Relaxed structures from a DFT study of these cases:
- Cu on Al's site in Mo3Al (Pm-3n)
- Cu on Mo's site in Mo3Al (Pm-3n)

They can include metastable forms and reference structures, such as a clean host or a free molecule. Learned potentials proposed many of the starting structures, and made any amorphous part.

A periodic cell (Al53CuMo162), relaxed in r2SCAN:
216
Lattice="14.8408 0 0 0 14.8408 0 0 0 14.8408" pbc="T T T"
Cu 0 0 0
Al 4.925 0 0
Al 9.916 0 0
Mo 2.45 1.237 0
Mo 7.42 1.234 0
Mo 12.391 1.237 0
Mo 2.477 3.707 0
Mo 7.42 3.709 0
Mo 12.364 3.707 0
Al 0 4.925 0
Al 4.946 4.946 0
Al 9.895 4.946 0
Mo 2.47 6.182 0
Mo 7.42 6.183 0
Mo 12.371 6.182 0
Mo 2.47 8.658 0
Mo 7.42 8.658 0
Mo 12.371 8.658 0
Al 0 9.916 0
Al 4.946 9.894 0
Al 9.895 9.894 0
Mo 2.477 11.134 0
Mo 7.42 11.132 0
Mo 12.364 11.134 0
Mo 2.45 13.603 0
Mo 7.42 13.607 0
Mo 12.391 13.603 0
Mo 0 2.45 1.237
Mo 4.946 2.473 1.236
Mo 9.894 2.473 1.236
Mo 0 7.42 1.234
Mo 4.947 7.42 1.236
Mo 9.894 7.42 1.236
Mo 0 12.391 1.237
Mo 4.946 12.368 1.236
Mo 9.894 12.368 1.236
Mo 1.237 0 2.45
Mo 13.603 0 2.45
Mo 3.707 0 2.477
Mo 6.182 0 2.47
Mo 8.658 0 2.47
Mo 11.134 0 2.477
Al 2.472 2.472 2.472
Al 7.42 2.472 2.473
Al 12.368 2.472 2.472
Mo 1.236 4.946 2.473
Mo 3.71 4.946 2.473
Mo 6.183 4.947 2.473
Mo 8.658 4.947 2.473
Mo 11.13 4.946 2.473
Mo 13.605 4.946 2.473
Al 2.473 7.42 2.472
Al 7.42 7.42 2.473
Al 12.368 7.42 2.472
Mo 1.236 9.894 2.473
Mo 3.71 9.894 2.473
Mo 6.183 9.894 2.473
Mo 8.658 9.894 2.473
Mo 11.13 9.894 2.473
Mo 13.605 9.894 2.473
Al 2.472 12.368 2.472
Al 7.42 12.368 2.473
Al 12.368 12.368 2.472
Mo 0 2.477 3.707
Mo 4.946 2.473 3.71
Mo 9.894 2.473 3.71
Mo 0 7.42 3.709
Mo 4.947 7.42 3.71
Mo 9.894 7.42 3.71
Mo 0 12.364 3.707
Mo 4.946 12.368 3.71
Mo 9.894 12.368 3.71
Al 0 0 4.925
Al 4.946 0 4.946
Al 9.894 0 4.946
Mo 2.473 1.236 4.946
Mo 7.42 1.236 4.947
Mo 12.368 1.236 4.946
Mo 2.473 3.71 4.946
Mo 7.42 3.71 4.947
Mo 12.368 3.71 4.946
Al 0 4.946 4.946
Al 4.947 4.947 4.947
Al 9.894 4.947 4.947
Mo 2.473 6.183 4.947
Mo 7.42 6.183 4.947
Mo 12.368 6.183 4.947
Mo 2.473 8.658 4.947
Mo 7.42 8.657 4.947
Mo 12.368 8.658 4.947
Al 0 9.895 4.946
Al 4.947 9.894 4.947
Al 9.894 9.894 4.947
Mo 2.473 11.13 4.946
Mo 7.42 11.131 4.947
Mo 12.368 11.13 4.946
Mo 2.473 13.605 4.946
Mo 7.42 13.604 4.947
Mo 12.368 13.605 4.946
Mo 0 2.47 6.182
Mo 4.947 2.473 6.183
Mo 9.894 2.473 6.183
Mo 0 7.42 6.183
Mo 4.947 7.42 6.183
Mo 9.894 7.42 6.183
Mo 0 12.371 6.182
Mo 4.947 12.368 6.183
Mo 9.894 12.368 6.183
Mo 1.234 0 7.42
Mo 3.709 0 7.42
Mo 6.183 0 7.42
Mo 8.658 0 7.42
Mo 11.132 0 7.42
Mo 13.607 0 7.42
Al 2.472 2.473 7.42
Al 7.42 2.473 7.42
Al 12.368 2.473 7.42
Mo 1.236 4.947 7.42
Mo 3.71 4.947 7.42
Mo 6.183 4.947 7.42
Mo 8.657 4.947 7.42
Mo 11.131 4.947 7.42
Mo 13.604 4.947 7.42
Al 2.473 7.42 7.42
Al 7.42 7.42 7.42
Al 12.368 7.42 7.42
Mo 1.236 9.894 7.42
Mo 3.71 9.894 7.42
Mo 6.183 9.894 7.42
Mo 8.657 9.894 7.42
Mo 11.131 9.894 7.42
Mo 13.604 9.894 7.42
Al 2.472 12.368 7.42
Al 7.42 12.368 7.42
Al 12.368 12.368 7.42
Mo 0 2.47 8.658
Mo 4.947 2.473 8.658
Mo 9.894 2.473 8.658
Mo 0 7.42 8.658
Mo 4.947 7.42 8.657
Mo 9.894 7.42 8.657
Mo 0 12.371 8.658
Mo 4.947 12.368 8.658
Mo 9.894 12.368 8.658
Al 0 0 9.916
Al 4.946 0 9.895
Al 9.894 0 9.895
Mo 2.473 1.236 9.894
Mo 7.42 1.236 9.894
Mo 12.368 1.236 9.894
Mo 2.473 3.71 9.894
Mo 7.42 3.71 9.894
Mo 12.368 3.71 9.894
Al 0 4.946 9.894
Al 4.947 4.947 9.894
Al 9.894 4.947 9.894
Mo 2.473 6.183 9.894
Mo 7.42 6.183 9.894
Mo 12.368 6.183 9.894
Mo 2.473 8.658 9.894
Mo 7.42 8.657 9.894
Mo 12.368 8.658 9.894
Al 0 9.895 9.894
Al 4.947 9.894 9.894
Al 9.894 9.894 9.894
Mo 2.473 11.13 9.894
Mo 7.42 11.131 9.894
Mo 12.368 11.13 9.894
Mo 2.473 13.605 9.894
Mo 7.42 13.604 9.894
Mo 12.368 13.605 9.894
Mo 0 2.477 11.134
Mo 4.946 2.473 11.13
Mo 9.894 2.473 11.13
Mo 0 7.42 11.132
Mo 4.947 7.42 11.131
Mo 9.894 7.42 11.131
Mo 0 12.364 11.134
Mo 4.946 12.368 11.13
Mo 9.894 12.368 11.13
Mo 1.237 0 12.391
Mo 3.707 0 12.364
Mo 6.182 0 12.371
Mo 8.658 0 12.371
Mo 11.134 0 12.364
Mo 13.603 0 12.391
Al 2.472 2.472 12.368
Al 7.42 2.472 12.368
Al 12.368 2.472 12.368
Mo 1.236 4.946 12.368
Mo 3.71 4.946 12.368
Mo 6.183 4.947 12.368
Mo 8.658 4.947 12.368
Mo 11.13 4.946 12.368
Mo 13.605 4.946 12.368
Al 2.473 7.42 12.368
Al 7.42 7.42 12.368
Al 12.368 7.42 12.368
Mo 1.236 9.894 12.368
Mo 3.71 9.894 12.368
Mo 6.183 9.894 12.368
Mo 8.658 9.894 12.368
Mo 11.13 9.894 12.368
Mo 13.605 9.894 12.368
Al 2.472 12.368 12.368
Al 7.42 12.368 12.368
Al 12.368 12.368 12.368
Mo 0 2.45 13.603
Mo 4.946 2.473 13.605
Mo 9.894 2.473 13.605
Mo 0 7.42 13.607
Mo 4.947 7.42 13.604
Mo 9.894 7.42 13.604
Mo 0 12.391 13.603
Mo 4.946 12.368 13.605
Mo 9.894 12.368 13.605

A periodic cell (Al54CuMo161), relaxed in r2SCAN:
216
Lattice="14.8408 0 0 0 14.8408 0 0 0 14.8408" pbc="T T T"
Al 0.024 0 0.044
Al 4.962 0 -0.001
Mo 7.422 1.237 0.003
Mo 2.477 3.709 0.012
Mo 7.421 3.711 0
Mo 12.367 3.709 0.002
Al 0.002 4.945 0
Al 4.948 4.947 -0.001
Al 9.895 4.946 0.001
Mo 2.473 6.18 -0.001
Mo 7.421 6.185 -0.001
Mo 12.368 6.183 0
Mo 2.473 8.66 -0.001
Mo 7.421 8.656 -0.001
Mo 12.368 8.658 0
Al 0.002 9.896 0
Al 4.948 9.893 -0.001
Al 9.895 9.894 0.001
Mo 2.477 11.132 0.012
Mo 7.421 11.13 0
Mo 12.367 11.132 0.002
Mo 7.422 13.603 0.003
Mo 4.939 2.477 1.24
Mo 9.892 2.471 1.236
Mo 14.817 2.479 1.238
Mo 0.005 7.42 1.235
Mo 4.948 7.42 1.237
Mo 9.897 7.42 1.238
Mo 4.939 12.364 1.24
Mo 9.892 12.37 1.236
Mo 14.817 12.361 1.238
Cu 1.237 0 2.473
Mo 3.763 0 2.473
Mo 6.188 0 2.473
Mo 8.657 0 2.473
Mo 11.126 0 2.473
Mo 13.552 0 2.473
Al 2.449 2.429 2.473
Al 7.415 2.475 2.473
Al 12.353 2.474 2.473
Mo 1.243 4.94 2.473
Mo 3.706 4.932 2.473
Mo 6.183 4.95 2.473
Mo 8.656 4.946 2.473
Mo 13.61 4.936 2.473
Mo 11.133 4.95 2.473
Al 2.477 7.42 2.473
Al 7.422 7.42 2.473
Al 12.375 7.42 2.473
Mo 1.243 9.901 2.473
Mo 3.706 9.908 2.473
Mo 6.183 9.891 2.473
Mo 8.656 9.894 2.473
Mo 11.133 9.891 2.473
Mo 13.61 9.905 2.473
Al 2.449 12.412 2.473
Al 7.415 12.365 2.473
Al 12.353 12.366 2.473
Mo 4.939 2.477 3.707
Mo 9.892 2.471 3.711
Mo 14.817 2.479 3.709
Mo 0.005 7.42 3.712
Mo 4.948 7.42 3.71
Mo 9.897 7.42 3.709
Mo 4.939 12.364 3.707
Mo 9.892 12.37 3.711
Mo 14.817 12.361 3.709
Al 0.024 0 4.903
Al 4.962 0 4.948
Al 9.899 0 4.949
Mo 7.422 1.237 4.944
Mo 2.477 3.709 4.935
Mo 7.421 3.711 4.947
Mo 12.367 3.709 4.945
Al 0.002 4.945 4.947
Al 4.948 4.947 4.948
Al 9.895 4.946 4.946
Mo 2.473 6.18 4.948
Mo 7.421 6.185 4.948
Mo 12.368 6.183 4.947
Mo 2.473 8.66 4.948
Mo 7.421 8.656 4.948
Mo 12.368 8.658 4.947
Al 0.002 9.896 4.947
Al 4.948 9.893 4.948
Al 9.895 9.894 4.946
Mo 2.477 11.132 4.935
Mo 7.421 11.13 4.947
Mo 12.367 11.132 4.945
Mo 7.422 13.603 4.944
Mo 2.497 1.235 4.953
Mo 12.376 1.234 4.95
Mo 2.497 13.606 4.953
Mo 12.376 13.607 4.95
Mo 4.947 2.472 6.183
Mo 9.893 2.474 6.184
Mo 14.837 2.462 6.183
Mo 0.001 7.42 6.184
Mo 4.946 7.42 6.184
Mo 9.893 7.42 6.184
Mo 4.947 12.369 6.183
Mo 9.893 12.367 6.184
Mo 14.837 12.379 6.183
Mo 1.231 0 7.413
Mo 3.704 0 7.409
Mo 6.181 0 7.424
Mo 8.658 0 7.42
Mo 11.131 0 7.423
Mo 13.608 0 7.406
Al 2.472 2.474 7.418
Al 7.42 2.473 7.42
Al 12.366 2.474 7.421
Mo 1.237 4.945 7.418
Mo 3.71 4.948 7.421
Mo 6.183 4.945 7.419
Mo 8.657 4.947 7.42
Mo 11.131 4.946 7.418
Mo 13.605 4.948 7.422
Al 2.472 7.42 7.421
Al 7.42 7.42 7.421
Al 12.367 7.42 7.42
Mo 1.237 9.896 7.418
Mo 3.71 9.892 7.421
Mo 6.183 9.896 7.419
Mo 8.657 9.894 7.42
Mo 11.131 9.895 7.418
Mo 13.605 9.893 7.422
Al 2.472 12.367 7.418
Al 7.42 12.368 7.42
Al 12.366 12.367 7.421
Mo 0 2.475 8.654
Mo 4.946 2.474 8.657
Mo 9.893 2.474 8.658
Mo 0 7.42 8.656
Mo 4.947 7.42 8.657
Mo 9.895 7.42 8.656
Mo 0 12.366 8.654
Mo 4.946 12.367 8.657
Mo 9.893 12.367 8.658
Al 4.939 0 9.894
Al 9.892 0 9.894
Al 14.837 0 9.894
Mo 2.469 1.239 9.894
Mo 7.417 1.236 9.894
Mo 12.367 1.237 9.894
Mo 2.473 3.71 9.894
Mo 7.421 3.71 9.894
Mo 12.368 3.711 9.894
Al 0.001 4.947 9.894
Al 4.947 4.947 9.894
Al 9.895 4.948 9.894
Mo 2.474 6.183 9.894
Mo 7.419 6.183 9.894
Mo 12.367 6.184 9.894
Mo 2.474 8.658 9.894
Mo 7.419 8.658 9.894
Mo 12.367 8.657 9.894
Al 0.001 9.893 9.894
Al 4.947 9.894 9.894
Al 9.895 9.893 9.894
Mo 2.473 11.131 9.894
Mo 7.421 11.13 9.894
Mo 12.368 11.13 9.894
Mo 2.469 13.602 9.894
Mo 7.417 13.605 9.894
Mo 12.367 13.604 9.894
Mo 0 2.475 11.134
Mo 4.946 2.474 11.131
Mo 9.893 2.474 11.13
Mo 0 7.42 11.131
Mo 4.947 7.42 11.131
Mo 9.895 7.42 11.131
Mo 0 12.366 11.134
Mo 4.946 12.367 11.131
Mo 9.893 12.367 11.13
Mo 1.231 0 12.374
Mo 3.704 0 12.378
Mo 6.181 0 12.364
Mo 8.658 0 12.368
Mo 11.131 0 12.365
Mo 13.608 0 12.382
Al 2.472 2.474 12.37
Al 7.42 2.473 12.368
Al 12.366 2.474 12.367
Mo 1.237 4.945 12.369
Mo 3.71 4.948 12.366
Mo 6.183 4.945 12.369
Mo 8.657 4.947 12.368
Mo 11.131 4.946 12.37
Mo 13.605 4.948 12.366
Al 2.472 7.42 12.367
Al 7.42 7.42 12.367
Al 12.367 7.42 12.367
Mo 1.237 9.896 12.369
Mo 3.71 9.892 12.366
Mo 6.183 9.896 12.369
Mo 8.657 9.894 12.368
Mo 11.131 9.895 12.37
Mo 13.605 9.893 12.366
Al 2.472 12.367 12.37
Al 7.42 12.368 12.368
Al 12.366 12.367 12.367
Mo 4.947 2.472 13.605
Mo 9.893 2.474 13.603
Mo 14.837 2.462 13.605
Mo 0.001 7.42 13.604
Mo 4.946 7.42 13.603
Mo 9.893 7.42 13.604
Mo 4.947 12.369 13.605
Mo 9.893 12.367 13.603
Mo 14.837 12.379 13.605
Al 9.899 0 14.839
Mo 2.497 1.235 14.835
Mo 12.376 1.234 14.837
Mo 2.497 13.606 14.835
Mo 12.376 13.607 14.837
